Relaxed surfaces of Rh3Ga4Ge3 (R-3m)

Miller indices refer to the conventional cell with roughly a = 12.2 Å, c = 7.5 Å. A slab's termination, or an adsorbate's site, needn't be the most stable one. Unless it was free, the lattice is the bulk crystal's, which may come from another functional.

A (0001) slab (24 Ga, 18 Ge and 18 Rh atoms), relaxed in RPBE:
60
Lattice="12.4891 0 0 6.2445 10.8158 0 0 0 21.8784" pbc="T T F"
Ga 0 0 7.534
Rh 2.205 1.273 8.06
Rh 10.284 1.273 8.06
Ge 12.489 4.973 8.136
Rh 6.245 8.27 8.06
Ge 10.551 8.329 8.136
Ge 14.427 8.329 8.136
Ga 4.625 0.855 8.432
Ga 7.864 0.855 8.432
Ga 3.053 3.578 8.432
Ga 9.436 3.578 8.432
Ga 4.672 6.383 8.432
Ga 7.817 6.383 8.432
Ge 12.489 2.442 8.718
Ge 8.359 9.595 8.718
Ge 16.619 9.595 8.718
Rh 10.338 5.969 8.843
Rh 14.64 5.969 8.843
Rh 12.489 9.694 8.843
Ga 12.489 7.211 9.674
Ga 6.245 3.605 9.799
Ge 2.041 1.178 10.519
Ge 10.448 1.178 10.519
Ge 6.245 8.459 10.519
Rh 6.245 1.123 10.551
Rh 4.094 4.847 10.551
Rh 8.395 4.847 10.551
Ga 10.958 4.558 10.939
Ga 14.02 4.558 10.939
Ga 9.426 7.211 10.939
Ga 15.552 7.211 10.939
Ga 10.958 9.863 10.939
Ga 14.02 9.863 10.939
Rh 12.489 2.483 11.327
Rh 8.395 9.574 11.327
Rh 16.584 9.574 11.327
Ge 4.204 2.427 11.359
Ge 8.285 2.427 11.359
Ge 6.245 5.962 11.359
Ga 0 0 12.079
Ga 12.489 7.211 12.204
Rh 12.489 4.727 13.036
Rh 10.338 8.452 13.036
Rh 14.64 8.452 13.036
Ge 6.245 1.163 13.161
Ge 4.13 4.826 13.161
Ge 8.359 4.826 13.161
Ga 3.192 0.027 13.446
Ga 9.297 0.027 13.446
Ga 1.619 2.751 13.446
Ga 10.87 2.751 13.446
Ga 4.672 8.038 13.446
Ga 7.817 8.038 13.446
Ge 10.551 6.092 13.743
Ge 14.427 6.092 13.743
Ge 12.489 9.448 13.743
Rh 4.04 2.332 13.819
Rh 8.449 2.332 13.819
Rh 6.245 6.151 13.819
Ga 6.245 3.605 14.345

A (0001) slab with C added as an adsorbate (1 C, 24 Ga, 18 Ge and 18 Rh atoms), relaxed in RPBE with the first 33 atoms held:
61
Lattice="12.4891 0 0 6.2445 10.8158 0 0 0 21.8784" pbc="T T F"
Ga 0 0 6.284
Rh 2.205 1.273 6.81
Rh 10.284 1.273 6.81
Rh 6.245 8.27 6.81
Ge 12.489 4.973 6.886
Ge 10.551 8.329 6.886
Ge 14.427 8.329 6.886
Ga 4.625 0.855 7.182
Ga 7.864 0.855 7.182
Ga 3.053 3.578 7.182
Ga 9.436 3.578 7.182
Ga 4.672 6.383 7.182
Ga 7.817 6.383 7.182
Ge 12.489 2.442 7.468
Ge 8.359 9.595 7.468
Ge 16.619 9.595 7.468
Rh 10.338 5.969 7.593
Rh 14.64 5.969 7.593
Rh 12.489 9.694 7.593
Ga 12.489 7.211 8.424
Ga 6.245 3.605 8.549
Rh 6.245 1.123 9.301
Ge 2.041 1.178 9.269
Ge 10.448 1.178 9.269
Rh 4.094 4.847 9.301
Rh 8.395 4.847 9.301
Ge 6.245 8.459 9.269
Ga 10.958 4.558 9.689
Ga 14.02 4.558 9.689
Ga 9.426 7.211 9.689
Ga 15.552 7.211 9.689
Ga 10.958 9.863 9.689
Ga 14.02 9.863 9.689
Rh 8.445 9.545 10.026
Ge 4.201 2.417 10.124
Ge 8.287 2.426 10.137
Rh 12.494 2.468 10.079
Ge 6.252 5.969 10.124
Rh 16.599 9.577 10.079
Ga 12.428 0.035 11.011
Ga 12.466 7.224 10.959
Rh 12.463 4.748 11.785
Rh 10.341 8.451 11.786
Rh 14.609 8.465 11.785
Ge 6.244 1.215 11.901
Ge 4.154 4.812 11.908
Ge 8.315 4.801 11.901
C 7.721 9.964 11.977
Ga 9.32 0.028 12.183
Ga 10.88 2.73 12.183
Ga 1.648 2.835 12.197
Ga 4.613 7.971 12.197
Ga 3.144 0.095 12.509
Ge 10.485 6.09 12.484
Ge 14.436 6.086 12.481
Ga 7.734 8.046 12.509
Ge 12.458 9.506 12.484
Rh 8.463 2.324 12.609
Rh 4.066 2.366 12.586
Rh 6.228 6.112 12.586
Ga 6.272 3.59 13.265

A (0001) slab with C added as an adsorbate (1 C, 24 Ga, 18 Ge and 18 Rh atoms), relaxed in RPBE with the first 33 atoms held:
61
Lattice="12.4891 0 0 6.2445 10.8158 0 0 0 21.8784" pbc="T T F"
Ga 0 0 6.284
Rh 2.205 1.273 6.81
Rh 10.284 1.273 6.81
Rh 6.245 8.27 6.81
Ge 12.489 4.973 6.886
Ge 10.551 8.329 6.886
Ge 14.427 8.329 6.886
Ga 4.625 0.855 7.182
Ga 7.864 0.855 7.182
Ga 3.053 3.578 7.182
Ga 9.436 3.578 7.182
Ga 4.672 6.383 7.182
Ga 7.817 6.383 7.182
Ge 12.489 2.442 7.468
Ge 8.359 9.595 7.468
Ge 16.619 9.595 7.468
Rh 10.338 5.969 7.593
Rh 14.64 5.969 7.593
Rh 12.489 9.694 7.593
Ga 12.489 7.211 8.424
Ga 6.245 3.605 8.549
Rh 6.245 1.123 9.301
Ge 2.041 1.178 9.269
Ge 10.448 1.178 9.269
Rh 4.094 4.847 9.301
Rh 8.395 4.847 9.301
Ge 6.245 8.459 9.269
Ga 10.958 4.558 9.689
Ga 14.02 4.558 9.689
Ga 9.426 7.211 9.689
Ga 15.552 7.211 9.689
Ga 10.958 9.863 9.689
Ga 14.02 9.863 9.689
Ge 4.203 2.427 10.147
Ge 8.3 2.431 10.091
Rh 12.485 2.48 10.061
Ge 6.256 5.973 10.091
Rh 8.39 9.573 10.061
Rh 16.584 9.575 10.066
Ga 18.725 10.811 10.821
Ga 12.472 7.201 10.941
Rh 12.495 4.72 11.801
Rh 14.618 8.44 11.789
Rh 10.334 8.461 11.801
Ge 6.286 1.202 11.872
Ge 4.184 4.843 11.872
Ge 8.407 4.854 11.914
Ga 9.292 0.006 12.159
Ga 10.841 2.802 12.216
Ga 4.651 8.044 12.159
Ga 7.847 7.988 12.216
Ga 13.762 2.627 12.327
Ga 9.156 10.605 12.327
Ge 14.43 6.07 12.485
Ge 12.472 9.462 12.486
Rh 8.465 2.316 12.56
Rh 4.223 2.438 12.65
Ge 10.582 6.11 12.567
Rh 6.238 6.173 12.56
C 2.644 1.527 13.199
Ga 6.399 3.694 13.198

A (0001) slab with C added as an adsorbate (1 C, 24 Ga, 18 Ge and 18 Rh atoms), relaxed in RPBE with the first 33 atoms held:
61
Lattice="12.4891 0 0 6.2445 10.8158 0 0 0 21.8784" pbc="T T F"
Ga 0 0 6.284
Rh 2.205 1.273 6.81
Rh 10.284 1.273 6.81
Rh 6.245 8.27 6.81
Ge 12.489 4.973 6.886
Ge 10.551 8.329 6.886
Ge 14.427 8.329 6.886
Ga 4.625 0.855 7.182
Ga 7.864 0.855 7.182
Ga 3.053 3.578 7.182
Ga 9.436 3.578 7.182
Ga 4.672 6.383 7.182
Ga 7.817 6.383 7.182
Ge 12.489 2.442 7.468
Ge 8.359 9.595 7.468
Ge 16.619 9.595 7.468
Rh 10.338 5.969 7.593
Rh 14.64 5.969 7.593
Rh 12.489 9.694 7.593
Ga 12.489 7.211 8.424
Ga 6.245 3.605 8.549
Rh 6.245 1.123 9.301
Ge 2.041 1.178 9.269
Ge 10.448 1.178 9.269
Rh 4.094 4.847 9.301
Rh 8.395 4.847 9.301
Ge 6.245 8.459 9.269
Ga 10.958 4.558 9.689
Ga 14.02 4.558 9.689
Ga 9.426 7.211 9.689
Ga 15.552 7.211 9.689
Ga 10.958 9.863 9.689
Ga 14.02 9.863 9.689
Ge 4.208 2.43 10.129
Ge 8.286 2.412 10.15
Rh 12.473 2.475 10.091
Ge 6.232 5.97 10.149
Rh 8.381 9.564 10.091
Rh 16.58 9.573 10.142
Ga 0.025 0.014 10.84
Ga 12.487 7.209 10.928
Rh 12.516 4.731 11.79
Rh 10.356 8.473 11.79
Rh 14.661 8.465 11.768
Ge 6.27 1.19 11.922
Ge 4.166 4.835 11.922
Ge 8.384 4.84 11.867
Ga 3.178 0.017 12.2
Ga 1.604 2.743 12.2
Ga 10.83 2.877 12.218
Ga 7.908 7.941 12.219
C 16.415 9.478 12.188
Ge 10.584 6.11 12.499
Ge 14.422 6.113 12.503
Ge 12.505 9.433 12.502
Rh 4.011 2.316 12.591
Rh 8.406 2.441 12.632
Rh 6.318 6.059 12.631
Ga 9.343 0.279 12.903
Ga 4.914 7.952 12.902
Ga 6.188 3.573 13.254

A (0001) slab with CH3 added as an adsorbate (1 C, 24 Ga, 18 Ge, 3 H and 18 Rh atoms), relaxed in RPBE with the first 33 atoms held:
64
Lattice="12.4891 0 0 6.2445 10.8158 0 0 0 21.8784" pbc="T T F"
Ga 0 0 6.284
Rh 2.205 1.273 6.81
Rh 10.284 1.273 6.81
Rh 6.245 8.27 6.81
Ge 12.489 4.973 6.886
Ge 10.551 8.329 6.886
Ge 14.427 8.329 6.886
Ga 4.625 0.855 7.182
Ga 7.864 0.855 7.182
Ga 3.053 3.578 7.182
Ga 9.436 3.578 7.182
Ga 4.672 6.383 7.182
Ga 7.817 6.383 7.182
Ge 12.489 2.442 7.468
Ge 8.359 9.595 7.468
Ge 16.619 9.595 7.468
Rh 10.338 5.969 7.593
Rh 14.64 5.969 7.593
Rh 12.489 9.694 7.593
Ga 12.489 7.211 8.424
Ga 6.245 3.605 8.549
Rh 6.245 1.123 9.301
Ge 2.041 1.178 9.269
Ge 10.448 1.178 9.269
Rh 4.094 4.847 9.301
Rh 8.395 4.847 9.301
Ge 6.245 8.459 9.269
Ga 10.958 4.558 9.689
Ga 14.02 4.558 9.689
Ga 9.426 7.211 9.689
Ga 15.552 7.211 9.689
Ga 10.958 9.863 9.689
Ga 14.02 9.863 9.689
Ge 4.209 2.43 10.101
Ge 8.283 2.438 10.115
Rh 12.493 2.479 10.078
Ge 6.253 5.954 10.115
Rh 8.393 9.579 10.078
Rh 16.583 9.574 10.083
Ga -0.001 -0.001 10.799
Ga 12.422 7.172 10.996
Rh 12.474 4.726 11.776
Rh 10.33 8.44 11.776
Rh 14.624 8.443 11.775
Ge 6.244 1.147 11.914
Ge 4.116 4.834 11.914
Ge 8.455 4.882 11.903
Ga 3.229 0.023 12.181
Ga 9.277 0.027 12.184
Ga 1.635 2.785 12.181
Ga 10.863 2.777 12.191
Ga 4.662 8.021 12.184
Ga 7.836 8.019 12.191
Ge 14.394 6.092 12.504
Ge 12.472 9.419 12.504
Rh 4.053 2.34 12.556
Rh 8.452 2.333 12.569
Rh 6.247 6.153 12.569
Ge 10.577 6.107 12.811
Ga 6.282 3.627 13.023
C 10.471 6.045 14.826
H 10.464 5.002 15.166
H 9.564 6.561 15.166
H 11.357 6.557 15.225

A (0001) slab with CH3 added as an adsorbate (1 C, 24 Ga, 18 Ge, 3 H and 18 Rh atoms), relaxed in RPBE with the first 33 atoms held:
64
Lattice="12.4891 0 0 6.2445 10.8158 0 0 0 21.8784" pbc="T T F"
Ga 0 0 6.284
Rh 2.205 1.273 6.81
Rh 10.284 1.273 6.81
Rh 6.245 8.27 6.81
Ge 12.489 4.973 6.886
Ge 10.551 8.329 6.886
Ge 14.427 8.329 6.886
Ga 4.625 0.855 7.182
Ga 7.864 0.855 7.182
Ga 3.053 3.578 7.182
Ga 9.436 3.578 7.182
Ga 4.672 6.383 7.182
Ga 7.817 6.383 7.182
Ge 12.489 2.442 7.468
Ge 8.359 9.595 7.468
Ge 16.619 9.595 7.468
Rh 10.338 5.969 7.593
Rh 14.64 5.969 7.593
Rh 12.489 9.694 7.593
Ga 12.489 7.211 8.424
Ga 6.245 3.605 8.549
Rh 6.245 1.123 9.301
Ge 2.041 1.178 9.269
Ge 10.448 1.178 9.269
Rh 4.094 4.847 9.301
Rh 8.395 4.847 9.301
Ge 6.245 8.459 9.269
Ga 10.958 4.558 9.689
Ga 14.02 4.558 9.689
Ga 9.426 7.211 9.689
Ga 15.552 7.211 9.689
Ga 10.958 9.863 9.689
Ga 14.02 9.863 9.689
Ge 4.204 2.427 10.112
Ge 8.285 2.428 10.113
Rh 12.489 2.481 10.065
Ge 6.245 5.961 10.113
Rh 8.393 9.576 10.066
Rh 16.586 9.576 10.066
Ga 0 0 10.85
Ga 12.489 7.211 10.985
Rh 12.489 4.729 11.775
Rh 10.34 8.451 11.775
Rh 14.639 8.452 11.775
Ge 6.244 1.24 11.92
Ge 4.196 4.788 11.921
Ge 8.294 4.788 11.922
Ga 3.187 0.011 12.188
Ga 9.302 0.012 12.187
Ga 1.603 2.755 12.188
Ga 10.886 2.755 12.188
Ga 4.661 8.049 12.187
Ga 7.828 8.049 12.187
Ge 10.504 6.064 12.458
Ge 14.475 6.064 12.457
Ge 12.489 9.504 12.457
Rh 4.013 2.317 12.553
Rh 8.476 2.318 12.554
Rh 6.244 6.18 12.555
Ga 6.245 3.606 13.32
C 6.236 3.588 15.35
H 6.961 2.849 15.717
H 5.234 3.322 15.713
H 6.507 4.582 15.732
